Relaxed structures from a DFT study of the aqueous equilibrium [Mg(H2O)6]²⁺ + C2H6O7P2²⁻ ⇌ [Mg(C2H6O7P2)(H2O)4] + 2 H2O; ligand, in any protonation state: 1-hydroxyethane-1,1-diphosphonate

They can include metastable forms and fragments. Learned potentials proposed many of the starting structures.

A dissolved species (2 C, 16 H, 1 Mg, 12 O and 2 P atoms, singlet), relaxed in B3LYP-D4 in a continuum of water:
33
pbc="F F F"
Mg 0.638 -1.209 -1.378
O 1.041 0.102 0.08
P 0.934 0.427 1.552
O 0.218 -0.795 2.332
O 2.196 0.746 2.284
C -0.316 1.783 1.722
C 0.253 3.112 1.233
O -0.649 1.946 3.112
P -1.854 1.322 0.784
O -1.763 1.713 -0.663
O -2.167 -0.125 1.112
O -2.991 2.281 1.411
H -0.51 3.903 1.306
H 0.579 3.038 0.188
H 1.115 3.399 1.853
O 1.762 -2.681 -0.369
O -0.396 0.275 -2.399
O 0.314 -2.575 -2.954
O 2.387 -0.692 -2.454
O -1.166 -1.929 -0.595
H -0.709 -0.895 2.007
H -0.877 1.087 3.502
H -3.184 2.108 2.348
H 1.768 -2.619 0.599
H 1.613 -3.619 -0.569
H -0.937 0.837 -1.771
H -1.001 0.001 -3.104
H -0.292 -3.322 -2.83
H 1.07 -2.928 -3.449
H 2.436 0.223 -2.776
H 3.236 -0.852 -2.013
H -1.611 -1.29 0.025
H -1.135 -2.774 -0.123

A dissolved species (2 C, 14 H, 1 Mg, 11 O and 2 P atoms, singlet), relaxed in B3LYP-D4 in a continuum of water:
30
pbc="F F F"
Mg -0.252 -0.14 1.67
O 0.234 -1.397 0.133
P -0.03 -1.2 -1.342
O -1.417 -1.461 -1.856
O 0.973 -2.145 -2.176
C 0.42 0.545 -1.791
C 0.512 0.738 -3.304
O 1.659 0.923 -1.16
P -0.876 1.649 -1.04
O -0.94 1.306 0.435
O -0.662 3.082 -1.396
O -2.22 1.144 -1.767
H 1.344 0.139 -3.706
H -0.413 0.422 -3.804
H 0.696 1.797 -3.539
O -0.627 1.044 3.373
O 1.667 0.741 1.573
O -2.219 -0.877 1.871
O 0.383 -1.659 2.982
H 1.832 0.836 0.604
H -2.333 -1.82 2.068
H -1.187 0.704 4.088
H 0.767 -1.427 3.842
H 2.399 0.496 -1.622
H 0.942 -2.367 2.626
H 0.117 1.486 3.812
H -2.234 0.153 -1.822
H 2.408 0.22 1.917
H -2.802 -0.701 1.116
H 1.859 -2.23 -1.784

A dissolved species (2 C, 16 H, 1 Mg, 12 O and 2 P atoms, singlet), relaxed in B3LYP-D4 in a continuum of water:
33
pbc="F F F"
Mg 1.204 1.019 -0.766
O -1.998 -0.712 -1.326
P -2.332 -0.177 0.054
O -3.607 -0.958 0.633
O -2.551 1.302 0.177
C -0.981 -0.711 1.209
C -1.351 -0.441 2.668
O 0.189 0.061 0.862
P -0.647 -2.513 0.93
O 0.443 -3.009 1.825
O -1.994 -3.193 0.936
O -0.033 -2.516 -0.581
H -0.489 -0.669 3.315
H -2.194 -1.068 2.987
H -1.624 0.616 2.804
O -0.161 2.557 -0.398
O 2.216 -0.812 -0.871
O 2.459 1.639 0.783
O 2.404 2.085 -2.071
O 0.066 0.472 -2.415
H -3.361 -1.911 0.752
H 0.832 0.006 1.588
H -0.668 -2.056 -1.18
H -0.286 3.219 -1.095
H -1.068 2.216 -0.182
H 1.552 -1.535 -0.792
H 2.736 -1.015 -1.664
H 3.378 1.331 0.821
H 2.481 2.574 1.043
H 2.341 1.997 -3.035
H 3.321 2.334 -1.878
H 0.495 -0.15 -3.022
H -0.774 0.018 -2.113

A dissolved species (2 C, 12 H, 1 Mg, 10 O and 2 P atoms, singlet), relaxed in B3LYP-D4 in a continuum of water:
27
pbc="F F F"
Mg 1.292 -0.353 -0.584
O 0.609 1.585 -0.676
P -0.785 1.844 -0.144
O -0.727 2.963 1.005
O -1.864 2.255 -1.098
C -1.272 0.251 0.675
C -2.327 0.405 1.757
O -0.009 -0.24 1.208
P -1.723 -0.968 -0.659
O -0.418 -1.095 -1.435
O -2.318 -2.22 -0.107
O -2.835 -0.222 -1.542
H -3.256 0.809 1.329
H -1.976 1.088 2.544
H -2.552 -0.573 2.208
O 3.003 0.311 0.394
O 2.276 -0.315 -2.406
O 1.875 -2.272 -0.009
H 2.978 1.201 0.781
H 1.331 -3.009 -0.33
H 1.944 -0.863 -3.134
H 2.795 -2.569 -0.094
H 3.243 -0.376 -2.449
H -0.16 -1.031 1.754
H -2.623 0.746 -1.628
H 3.45 -0.248 1.049
H 0.047 2.897 1.591

A dissolved species (2 C, 12 H, 1 Mg, 10 O and 2 P atoms, singlet), relaxed in B3LYP-D4 in a continuum of water:
27
pbc="F F F"
Mg 1.283 -0.36 -0.521
O 0.592 1.572 -0.649
P -0.813 1.832 -0.147
O -0.781 2.97 0.985
O -1.877 2.222 -1.126
C -1.306 0.249 0.687
C -2.379 0.413 1.75
O -0.049 -0.227 1.248
P -1.729 -0.99 -0.637
O -0.41 -1.123 -1.389
O -2.329 -2.237 -0.079
O -2.828 -0.261 -1.549
H -2.609 -0.56 2.209
H -3.302 0.808 1.301
H -2.044 1.108 2.533
O 2.94 0.319 0.527
O 2.288 -0.339 -2.333
O 1.864 -2.27 0.08
H 3.164 1.262 0.487
H 1.394 -3.023 -0.313
H 1.933 -0.857 -3.073
H 2.796 -2.535 0.123
H 3.252 -0.44 -2.378
H -0.204 -1.011 1.801
H -2.619 0.708 -1.642
H 3.787 -0.154 0.526
H -0.013 2.924 1.58

A dissolved species (2 C, 16 H, 1 Mg, 12 O and 2 P atoms, singlet), relaxed in B3LYP-D4 in a continuum of water:
33
pbc="F F F"
Mg 0.623 -1.56 1.213
O 1.139 0.014 0.047
P 0.55 0.563 -1.23
O 1.68 1.439 -1.941
O -0.033 -0.471 -2.171
C -0.803 1.777 -0.865
C -0.353 2.853 0.116
O -1.894 1.062 -0.246
P -1.363 2.512 -2.479
O -2.042 1.224 -3.194
O -0.106 2.911 -3.221
O -2.445 3.524 -2.288
H 0.489 3.429 -0.291
H -0.034 2.39 1.062
H -1.183 3.544 0.325
O -0.295 -2.513 -0.427
O -1.222 -0.711 1.711
O 1.431 -0.71 2.959
O 0.195 -3.285 2.332
O 2.511 -2.416 0.857
H 3.02 -2.07 0.107
H 1.232 2.067 -2.582
H -0.256 -1.903 -1.21
H -2.332 0.493 -0.902
H -1.433 0.45 -3.164
H 0.075 -3.358 -0.722
H -1.52 -0.003 1.087
H -1.368 -0.367 2.604
H 2.397 -0.676 3.042
H 1.118 0.171 3.217
H -0.622 -3.772 2.139
H 0.239 -3.228 3.3
H 2.605 -3.381 0.814

A dissolved species with 12 outer waters (2 C, 40 H, 1 Mg, 24 O and 2 P atoms, singlet), relaxed in B3LYP-D4 in a continuum of water:
69
pbc="F F F"
Mg 0.095 -1.008 -1.469
O 0.624 0.258 0.039
P 0.509 0.596 1.507
O -0.223 -0.6 2.303
O 1.813 0.861 2.211
C -0.651 2.025 1.728
C -0.053 3.306 1.139
O -0.925 2.178 3.126
P -2.272 1.617 0.912
O -2.214 1.966 -0.55
O -2.588 0.162 1.236
O -3.337 2.585 1.581
H -0.769 4.134 1.245
H 0.188 3.182 0.076
H 0.869 3.571 1.677
O 0.931 -2.758 -0.665
O -0.865 0.631 -2.384
O -0.524 -2.224 -3.163
O 1.852 -0.666 -2.538
O -1.741 -1.571 -0.638
H -1.179 -0.626 2.048
H -0.093 2.404 3.61
H -3.519 2.412 2.559
H 1.072 -2.836 0.311
H 1.764 -3.101 -1.082
H -1.368 1.154 -1.699
H -1.528 0.356 -3.06
H -0.748 -3.135 -2.844
H 0.179 -2.343 -3.821
H 1.87 0.208 -2.981
H 2.69 -0.738 -2.019
H -2.127 -0.971 0.05
H -1.837 -2.473 -0.3
O 4.086 -1.133 -1.032
H 4.937 -0.697 -1.186
H 3.928 -1.104 -0.047
O -0.925 -4.512 -1.758
H -0.234 -4.071 -1.213
H -0.523 -5.339 -2.063
O -4.022 -0.583 3.437
H -3.489 -1.239 3.911
H -3.509 -0.379 2.616
O 1.354 -2.878 2.009
H 1.151 -3.678 2.516
H 0.714 -2.193 2.301
O 1.545 2.564 4.305
H 1.625 2.099 5.152
H 1.821 1.907 3.62
O 3.273 -3.647 -1.714
H 3.727 -2.785 -1.557
H 3.236 -3.741 -2.678
O -1.832 4.38 -1.784
H -2.532 4.414 -2.452
H -1.984 3.529 -1.309
O 1.288 1.896 -3.491
H 0.398 1.586 -3.192
H 1.186 2.18 -4.411
O 2.61 2.131 -0.996
H 2.289 2.237 -1.912
H 1.995 1.468 -0.627
O 3.588 -1.163 1.613
H 2.964 -1.901 1.773
H 3.048 -0.369 1.842
O -3.545 2.035 4.154
H -3.763 1.075 4.066
H -2.567 2.056 4.145
O -2.464 -0.582 -4.267
H -3.357 -0.783 -3.948
H -1.909 -1.337 -3.969

A dissolved species with 12 outer waters (2 C, 38 H, 1 Mg, 23 O and 2 P atoms, singlet), relaxed in B3LYP-D4 in a continuum of water:
66
pbc="F F F"
Mg -0.07 -0.502 1.338
O -0.066 -1.731 -0.358
P -0.366 -1.369 -1.812
O -1.817 -1.196 -2.177
O 0.264 -2.443 -2.778
C 0.447 0.251 -2.181
C 0.442 0.542 -3.685
O 1.792 0.184 -1.69
P -0.521 1.536 -1.249
O -0.654 1.085 0.192
O 0.069 2.911 -1.444
O -1.955 1.522 -1.956
H 1.058 -0.207 -4.202
H -0.573 0.511 -4.1
H 0.866 1.538 -3.876
O 0.243 0.607 3.093
O 1.972 -0.041 0.961
O -2.064 -0.816 1.916
O 0.384 -2.227 2.479
H 2.02 0.028 -0.028
H -2.246 -1.728 2.189
H -0.562 0.938 3.546
H 0.858 -2.063 3.308
H 2.256 1.043 -1.87
H 0.893 -2.921 2.015
H 0.849 1.372 2.967
H -2.254 0.584 -2.072
H 2.174 0.861 1.304
H -2.825 -0.565 1.314
H 1.176 -2.837 -2.559
O 2.777 2.714 -1.934
H 3.287 2.925 -1.137
H 1.854 2.986 -1.725
O 2.076 2.421 2.154
H 2.809 2.857 2.613
H 1.537 3.142 1.724
O -2.332 1.118 3.913
H -2.739 0.904 4.765
H -2.45 0.329 3.339
O -3.77 -2.626 -0.959
H -3.217 -3.155 -0.342
H -3.087 -2.159 -1.502
O -4.121 -0.264 0.335
H -4.946 -0.217 0.841
H -4.14 -1.144 -0.126
O 0.433 4.214 0.988
H 0.345 3.83 0.085
H -0.405 3.941 1.423
O 2.53 -3.599 -2.271
H 3.294 -3.015 -2.397
H 2.449 -3.713 -1.291
O -1.973 2.967 1.776
H -1.583 2.252 1.225
H -2.165 2.524 2.625
O 1.877 -3.579 0.391
H 2.632 -3.052 0.751
H 1.234 -2.913 0.057
O -1.716 -3.889 0.505
H -1.688 -3.921 1.473
H -1.102 -3.162 0.264
O -0.268 4.278 -3.82
H -0.156 3.773 -2.982
H -0.144 3.616 -4.515
O 3.861 -1.956 1.428
H 3.237 -1.192 1.36
H 3.981 -2.103 2.378
